Relaxed structures from a DFT study of AlCl adsorbed on Rh(211)

They can include metastable forms and reference structures, such as a clean host or a free molecule. Learned potentials proposed many of the starting structures, and made any amorphous part.

A slab (AlClRh72), relaxed in rev-vdW-DF2 with the first 36 atoms held:
74
Lattice="10.4379 0 0 -2.0876 10.227 0 0 0 25" pbc="T T F"
Rh 9.394 0.852 6
Rh 7.307 2.557 6
Rh 5.219 4.261 6
Rh 3.131 5.966 6
Rh 1.044 7.67 6
Rh -1.044 9.375 6
Rh 3.479 0 6.778
Rh 1.392 1.704 6.778
Rh -0.696 3.409 6.778
Rh 7.654 5.114 6.778
Rh 5.567 6.818 6.778
Rh 3.479 8.523 6.778
Rh 5.915 0.852 7.556
Rh 3.827 2.557 7.556
Rh 1.74 4.261 7.556
Rh -0.348 5.966 7.556
Rh 8.002 7.67 7.556
Rh 5.915 9.375 7.556
Rh 0 0 8.334
Rh 8.35 1.704 8.334
Rh 6.263 3.409 8.334
Rh 4.175 5.114 8.334
Rh 2.088 6.818 8.334
Rh 0 8.523 8.334
Rh 2.436 0.852 9.112
Rh 0.348 2.557 9.112
Rh 8.698 4.261 9.112
Rh 6.611 5.966 9.112
Rh 4.523 7.67 9.112
Rh 2.436 9.375 9.112
Rh 6.959 0 9.89
Rh 4.871 1.704 9.89
Rh 2.783 3.409 9.89
Rh 0.696 5.114 9.89
Rh -1.392 6.818 9.89
Rh 6.959 8.523 9.89
Rh 9.386 0.835 10.642
Rh 5.204 4.25 10.642
Rh 7.295 2.543 10.654
Rh 3.118 5.952 10.656
Rh 1.034 7.658 10.652
Rh -1.054 9.359 10.656
Rh 1.371 1.68 11.395
Rh 9.719 3.384 11.404
Rh 7.635 5.085 11.404
Rh 5.548 6.792 11.395
Rh 3.461 8.497 11.4
Rh 1.371 10.204 11.4
Rh 5.911 0.847 12.184
Rh 3.829 2.557 12.179
Rh 1.736 4.256 12.178
Rh -0.347 5.967 12.172
Rh 7.999 7.665 12.178
Rh 5.915 9.376 12.178
Rh 8.376 1.69 13.042
Rh 6.244 3.431 13.042
Rh 4.17 5.11 13.033
Rh 2.084 6.815 13.04
Rh -0.002 8.518 13.04
Rh 8.348 10.221 13.033
Rh 2.414 0.837 13.695
Rh 0.355 2.548 13.703
Rh 8.697 4.26 13.729
Rh 6.601 5.971 13.703
Rh 4.512 7.645 13.695
Rh 2.425 9.362 13.701
Rh 4.833 1.656 14.425
Rh 2.754 3.363 14.418
Rh 0.667 5.073 14.416
Rh 9.012 6.782 14.416
Rh 6.92 8.485 14.417
Rh 4.831 10.18 14.425
Al 7.204 2.429 15.156
Cl 7.711 3.031 17.128

A slab (AlClRh72), relaxed in rev-vdW-DF2 with the first 36 atoms held:
74
Lattice="10.4379 0 0 -2.0876 10.227 0 0 0 25" pbc="T T F"
Rh 9.394 0.852 6
Rh 7.307 2.557 6
Rh 5.219 4.261 6
Rh 3.131 5.966 6
Rh 1.044 7.67 6
Rh -1.044 9.375 6
Rh 3.479 0 6.778
Rh 1.392 1.704 6.778
Rh -0.696 3.409 6.778
Rh 7.654 5.114 6.778
Rh 5.567 6.818 6.778
Rh 3.479 8.523 6.778
Rh 5.915 0.852 7.556
Rh 3.827 2.557 7.556
Rh 1.74 4.261 7.556
Rh -0.348 5.966 7.556
Rh 8.002 7.67 7.556
Rh 5.915 9.375 7.556
Rh 0 0 8.334
Rh 8.35 1.704 8.334
Rh 6.263 3.409 8.334
Rh 4.175 5.114 8.334
Rh 2.088 6.818 8.334
Rh 0 8.523 8.334
Rh 2.436 0.852 9.112
Rh 0.348 2.557 9.112
Rh 8.698 4.261 9.112
Rh 6.611 5.966 9.112
Rh 4.523 7.67 9.112
Rh 2.436 9.375 9.112
Rh 6.959 0 9.89
Rh 4.871 1.704 9.89
Rh 2.783 3.409 9.89
Rh 0.696 5.114 9.89
Rh -1.392 6.818 9.89
Rh 6.959 8.523 9.89
Rh 3.129 5.949 10.645
Rh 1.028 7.665 10.644
Rh 9.387 0.844 10.653
Rh 7.3 2.548 10.653
Rh 5.207 4.248 10.661
Rh -1.054 9.36 10.661
Rh 1.375 1.678 11.397
Rh 9.722 3.385 11.397
Rh 7.632 5.092 11.397
Rh 5.542 6.795 11.403
Rh 3.461 8.5 11.412
Rh 1.375 10.198 11.403
Rh 5.921 0.849 12.175
Rh 3.828 2.55 12.177
Rh 1.735 4.251 12.178
Rh -0.356 5.959 12.178
Rh 7.996 7.669 12.177
Rh 5.91 9.38 12.175
Rh 10.434 -0.001 13.041
Rh 6.263 3.405 13.041
Rh 2.062 6.787 12.96
Rh 8.346 1.699 13.053
Rh 4.183 5.103 13.051
Rh -0.012 8.527 13.05
Rh 2.426 0.848 13.7
Rh 0.339 2.549 13.699
Rh 8.693 4.251 13.699
Rh 6.609 5.955 13.7
Rh 4.536 7.652 13.753
Rh 2.415 9.383 13.754
Rh 4.835 1.67 14.417
Rh 2.752 3.373 14.419
Rh 0.679 5.093 14.423
Rh 9.017 6.78 14.419
Rh 6.933 8.48 14.417
Rh 4.844 10.194 14.426
Al 2.5 7.317 15.249
Cl 2.261 7.019 17.326

A slab (AlClRh72), relaxed in rev-vdW-DF2 with the first 36 atoms held:
74
Lattice="10.4379 0 0 -2.0876 10.227 0 0 0 25" pbc="T T F"
Rh 9.394 0.852 6
Rh 7.307 2.557 6
Rh 5.219 4.261 6
Rh 3.131 5.966 6
Rh 1.044 7.67 6
Rh -1.044 9.375 6
Rh 3.479 0 6.778
Rh 1.392 1.704 6.778
Rh -0.696 3.409 6.778
Rh 7.654 5.114 6.778
Rh 5.567 6.818 6.778
Rh 3.479 8.523 6.778
Rh 5.915 0.852 7.556
Rh 3.827 2.557 7.556
Rh 1.74 4.261 7.556
Rh -0.348 5.966 7.556
Rh 8.002 7.67 7.556
Rh 5.915 9.375 7.556
Rh 0 0 8.334
Rh 8.35 1.704 8.334
Rh 6.263 3.409 8.334
Rh 4.175 5.114 8.334
Rh 2.088 6.818 8.334
Rh 0 8.523 8.334
Rh 2.436 0.852 9.112
Rh 0.348 2.557 9.112
Rh 8.698 4.261 9.112
Rh 6.611 5.966 9.112
Rh 4.523 7.67 9.112
Rh 2.436 9.375 9.112
Rh 6.959 0 9.89
Rh 4.871 1.704 9.89
Rh 2.783 3.409 9.89
Rh 0.696 5.114 9.89
Rh -1.392 6.818 9.89
Rh 6.959 8.523 9.89
Rh 7.299 2.54 10.642
Rh 3.116 5.955 10.642
Rh 9.383 0.836 10.656
Rh 5.207 4.247 10.654
Rh 1.03 7.656 10.656
Rh -1.054 9.363 10.652
Rh 1.371 1.681 11.4
Rh 9.721 3.385 11.395
Rh 7.631 5.089 11.404
Rh 5.547 6.79 11.404
Rh 3.46 8.497 11.395
Rh 1.373 10.202 11.4
Rh 5.915 0.854 12.178
Rh 3.823 2.551 12.184
Rh 1.741 4.261 12.178
Rh -0.352 5.961 12.178
Rh 8.003 7.671 12.172
Rh 5.911 9.37 12.178
Rh 8.348 1.698 13.033
Rh 6.288 3.394 13.042
Rh 4.156 5.136 13.042
Rh 2.082 6.814 13.033
Rh -0.004 8.519 13.04
Rh 8.348 10.222 13.04
Rh 2.425 0.839 13.701
Rh 0.326 2.541 13.695
Rh 8.705 4.252 13.703
Rh 6.609 5.964 13.729
Rh 4.513 7.676 13.703
Rh 2.425 9.35 13.695
Rh 4.83 1.657 14.425
Rh 2.745 3.36 14.425
Rh 0.666 5.068 14.418
Rh 9.017 6.777 14.416
Rh 6.925 8.486 14.416
Rh 4.832 10.189 14.418
Al 5.116 4.135 15.156
Cl 5.613 4.744 17.129
